Relaxed structures: P-31m CaSb2O6(10-11) on Fd-3m Ge(111)

2 cells of CaSb2O6(10-11) on 5 of Ge(111), with [11-2-3] along [1-21]; the film is strained by +2.3% and −4.5% in the plane and +0.9% along its normal. The learned potential PET-MAD placed the film on the substrate, for up to three pairs of terminations. DFT then relaxed up to 6 Å on each side of the interface, with the rest of the substrate held and the rest of the film rigid, and the same atoms of each slab alone.

The interface (12 Ca, 70 Ge, 5 H, 72 O and 24 Sb atoms), relaxed in r2SCAN+rVV10:
183
Lattice="0 6.9296 0 -10.002 -3.4648 0 0 0 57.6" pbc="T T F"
H -7.991 -2.309 7.214
H -9.992 1.156 7.214
H -5.991 1.156 7.214
H -1.99 1.156 7.214
H -3.99 4.621 7.214
Ge -7.993 -2.308 8.755
Ge -9.993 1.157 8.755
Ge -5.992 1.157 8.755
Ge -1.992 1.157 8.755
Ge -3.992 4.622 8.755
Ge -9.994 -1.153 9.535
Ge -5.993 -1.153 9.535
Ge -7.994 2.312 9.535
Ge -3.993 2.312 9.535
Ge -1.992 5.776 9.535
Ge -9.995 -1.154 11.98
Ge -5.994 -1.154 11.98
Ge -7.994 2.31 11.98
Ge -3.993 2.311 11.98
Ge -1.993 5.775 11.98
Ge -7.995 0 12.802
Ge -3.994 0 12.802
Ge -9.995 3.465 12.802
Ge -5.994 3.465 12.802
Ge -1.993 3.465 12.802
Ge -8.002 0 15.251
Ge -4.001 0 15.251
Ge 0 0 15.251
Ge -6.001 3.465 15.251
Ge -2 3.465 15.251
Ge -8.002 -2.31 16.067
Ge -6.001 1.155 16.067
Ge -2 1.155 16.067
Ge -4.001 4.62 16.067
Ge 0 4.62 16.067
Ge -8.002 -2.31 18.517
Ge -6.001 1.155 18.517
Ge -2 1.155 18.517
Ge -4.001 4.62 18.517
Ge 0 4.62 18.517
Ge -6.001 -1.155 19.334
Ge -8.002 2.31 19.334
Ge -4.001 2.31 19.334
Ge 0 2.31 19.334
Ge -2 5.775 19.334
Ge -6.001 -1.155 21.784
Ge -8.002 2.31 21.784
Ge -4.001 2.31 21.784
Ge 0 2.31 21.784
Ge -2 5.775 21.784
Ge -8.002 0 22.601
Ge -4.001 0 22.601
Ge 0 0 22.601
Ge -6.001 3.465 22.601
Ge -2 3.465 22.601
Ge -7.963 0.001 25.05
Ge -4.022 0.056 25.037
Ge -2.022 3.473 25.017
Ge -9.989 -3.425 25.05
Ge -6.018 3.441 25.127
Ge -10.001 1.159 25.709
Ge -3.994 4.686 25.796
Ge -1.998 1.176 25.861
Ge -8.008 -2.278 25.974
Ge -6.007 1.12 26.032
Ge -9.957 1.199 28.09
Ge -3.86 4.73 28.211
Ge -1.987 1.192 28.323
Ge -8.035 -2.292 28.504
Ge -5.969 1.04 28.587
Ge -3.965 2.438 28.894
Ge -8.034 2.256 29.091
Ge -1.809 5.847 29.139
Ge -0.102 2.473 29.151
Ge -5.87 -1.435 29.35
O -0.4 3.025 30.921
O -1.409 5.963 30.861
O -5.679 4.718 31.022
O -5.71 1.53 31.141
Sb -4.377 3.003 31.446
Sb -9.347 1.484 31.544
O -2.833 1.653 31.962
O -7.873 0.124 32.059
O -2.988 4.143 32.344
Ca -7.691 -2.094 32.425
Ca -2.986 -0.544 32.496
O -8.049 2.624 32.691
Sb -1.485 2.874 32.683
Sb -6.545 1.349 32.879
O -0.123 1.5 33.22
O -0.343 4.405 33.207
O -5.213 -0.123 33.294
O -5.24 2.829 33.277
O -6.96 -1.927 34.545
O -1.951 -0.241 34.531
O -2.011 2.619 34.617
O -7.026 0.962 34.772
Sb -0.706 1.205 35.102
Sb -5.717 -0.491 35.153
O -9.197 3.407 35.408
O -4.177 5.172 35.356
Ca -9.344 1.173 35.581
Ca -4.28 2.926 35.575
O -9.372 -1.058 35.949
O -4.362 0.692 35.986
Sb -7.862 -2.332 36.256
Sb -2.853 -0.587 36.26
O -6.527 3.167 36.645
O -1.525 4.9 36.645
O -6.591 -0.929 36.856
O -1.59 0.803 36.856
O -8.357 1.361 37.893
O -3.356 3.093 37.893
O -8.423 -2.735 38.103
O -3.422 -1.003 38.103
Sb -7.084 2.765 38.506
Sb -2.083 4.497 38.506
O -5.559 1.511 38.773
O -0.558 3.244 38.773
Ca -5.656 -0.726 39.07
Ca -0.655 1.006 39.07
O -5.754 3.966 39.367
O -0.753 5.699 39.367
Sb -9.23 0.979 39.635
Sb -4.229 2.712 39.635
O -7.892 -0.451 40.037
O -2.891 1.281 40.037
O -7.956 2.382 40.248
O -2.955 4.114 40.248
O -9.722 -2.258 41.285
O -4.721 -0.526 41.285
O -9.789 0.576 41.495
O -4.787 2.308 41.495
Sb -8.449 -0.854 41.898
Sb -3.448 0.879 41.898
O -6.925 -2.107 42.166
O -1.924 -0.375 42.166
Ca -7.021 2.585 42.462
Ca -2.021 4.317 42.462
O -7.12 0.347 42.759
O -2.119 2.08 42.759
Sb -5.595 -0.907 43.027
Sb -0.594 0.825 43.027
O -9.257 2.86 43.429
O -4.256 4.592 43.429
O -9.322 -1.237 43.64
O -4.321 0.496 43.64
O -6.087 2.785 44.677
O -1.086 4.518 44.677
O -6.153 -1.311 44.887
O -1.152 0.422 44.887
Sb -9.815 2.457 45.29
Sb -4.814 4.19 45.29
O -8.292 1.191 45.538
O -3.291 2.923 45.538
Ca -8.414 -1.046 45.81
Ca -3.413 0.686 45.81
O -8.479 3.646 46.15
O -3.477 5.378 46.15
Sb -6.96 2.37 46.423
Sb -1.959 4.103 46.423
O -5.618 0.951 46.867
O -0.617 2.684 46.867
O -5.683 3.776 47.032
O -0.682 5.508 47.032
O -7.466 -0.888 47.945
O -2.465 0.844 47.945
O -7.533 1.98 48.282
O -2.532 3.712 48.282
Sb -6.238 0.515 48.722
Sb -1.237 2.247 48.722
O -9.758 -2.562 48.992
O -4.757 -0.83 48.992
Ca -5.008 3.866 49.26
Ca -0.007 5.598 49.26
O -9.833 -0.138 49.642
O -4.832 1.594 49.642
Sb -8.261 -1.43 49.652
Sb -3.26 0.302 49.652
O -7.153 4.132 50.257
O -2.152 5.864 50.257
O -7.216 0.091 50.368
O -2.215 1.824 50.368

The strained slab of P-31m CaSb2O6(10-11) alone (12 Ca, 72 O and 24 Sb atoms), relaxed in r2SCAN+rVV10:
108
Lattice="0 6.9296 0 -10.002 -3.4648 0 0 0 33.6" pbc="T T F"
O -5.427 1.821 7.219
O -0.425 3.553 7.22
O -5.471 4.697 7.318
O -0.469 6.43 7.318
O -7.802 0.319 7.928
Sb -9.374 1.6 7.928
O -2.801 2.052 7.928
Sb -4.373 3.332 7.928
Ca -7.612 -1.956 8.295
Ca -2.611 -0.224 8.295
O -7.886 2.739 8.593
O -2.885 4.471 8.593
Sb -6.406 1.402 8.859
Sb -1.406 3.134 8.859
O -5.128 -0.07 9.291
O -0.128 1.663 9.291
O -5.177 2.806 9.631
O -0.175 4.538 9.63
O -6.964 -1.859 10.538
O -1.963 -0.126 10.538
O -7.027 0.969 10.709
O -2.026 2.701 10.71
Sb -5.69 -0.454 11.149
Sb -0.689 1.278 11.149
O -9.172 3.472 11.419
O -4.171 5.204 11.419
Ca -9.235 1.234 11.762
Ca -4.234 2.966 11.763
O -9.36 -1.007 12.029
O -4.359 0.725 12.029
Sb -7.837 -2.27 12.275
Sb -2.836 -0.538 12.275
O -6.502 3.225 12.681
O -1.501 4.957 12.681
O -6.566 -0.872 12.892
O -1.565 0.861 12.892
O -8.332 1.418 13.929
O -3.332 3.151 13.929
O -8.399 -2.678 14.138
O -3.398 -0.945 14.138
Sb -7.059 2.823 14.542
Sb -2.058 4.555 14.542
O -5.535 1.569 14.809
O -0.534 3.301 14.809
Ca -5.632 -0.668 15.106
Ca -0.631 1.064 15.106
O -5.73 4.024 15.403
O -0.729 5.756 15.403
Sb -9.206 1.037 15.67
Sb -4.205 2.769 15.67
O -7.867 -0.394 16.073
O -2.866 1.339 16.073
O -7.932 2.439 16.284
O -2.931 4.172 16.284
O -9.698 -2.2 17.321
O -4.697 -0.468 17.321
O -9.764 0.633 17.53
O -4.763 2.366 17.53
Sb -8.425 -0.796 17.934
Sb -3.424 0.936 17.934
O -6.9 -2.05 18.201
O -1.899 -0.317 18.201
Ca -6.997 2.643 18.498
Ca -1.996 4.375 18.498
O -7.095 0.405 18.795
O -2.094 2.137 18.795
Sb -5.57 -0.849 19.062
Sb -0.569 0.883 19.062
O -9.233 2.917 19.465
O -4.232 4.65 19.465
O -9.297 -1.179 19.676
O -4.296 0.553 19.676
O -6.062 2.843 20.713
O -1.061 4.575 20.713
O -6.129 -1.253 20.922
O -1.127 0.479 20.922
Sb -9.79 2.515 21.326
Sb -4.789 4.247 21.326
O -8.267 1.249 21.574
O -3.266 2.981 21.574
Ca -8.389 -0.989 21.846
Ca -3.389 0.744 21.846
O -8.454 3.703 22.185
O -3.453 5.436 22.185
Sb -6.936 2.428 22.459
Sb -1.935 4.16 22.459
O -5.593 1.009 22.903
O -0.592 2.741 22.903
O -5.659 3.834 23.068
O -0.658 5.566 23.068
O -7.442 -0.83 23.981
O -2.441 0.902 23.981
O -7.509 2.037 24.317
O -2.508 3.77 24.317
Sb -6.214 0.572 24.758
Sb -1.213 2.305 24.758
O -9.733 -2.504 25.027
O -4.732 -0.772 25.027
Ca -9.984 2.191 25.296
Ca -4.983 3.923 25.296
Sb -8.236 -1.373 25.687
O -9.809 -0.081 25.677
Sb -3.235 0.36 25.687
O -4.808 1.652 25.677
O -7.128 4.189 26.293
O -2.127 5.922 26.293
O -7.192 0.149 26.404
O -2.191 1.881 26.404
